Relaxed crystal structures

Y2Ir9B6 (P6/mmm), relaxed in r2SCAN:
{"group": "P6/mmm", "cell": {"a": 5.61, "c": 8.595}, "sites": [["Y", "2e", 0, 0, 0.2019], ["Ir", "3f", 0.5, 0, 0], ["Ir", "6i", 0.5, 0, 0.3361], ["B", "2d", "1/3", "2/3", 0.5], ["B", "4h", "1/3", "2/3", 0.1676]]}

Y2Ir9B6 (R-3m), relaxed in r2SCAN:
{"group": "R-3m", "cell": {"a": 9.728, "c": 8.59}, "sites": [["Y", "6c", 0, 0, 0.2028], ["Ir", "9e", 0.5, 0, 0], ["Ir", "18h", 0.1643, 0.8357, 0.0023], ["B", "18g", 0.3334, 0, 0.5]]}

Y2Rh9B6 (P6/mmm), relaxed in r2SCAN:
{"group": "P6/mmm", "cell": {"a": 5.568, "c": 8.519}, "sites": [["Y", "2e", 0, 0, 0.2062], ["Rh", "3f", 0.5, 0, 0], ["Rh", "6i", 0.5, 0, 0.3359], ["B", "2d", "1/3", "2/3", 0.5], ["B", "4h", "1/3", "2/3", 0.1675]]}
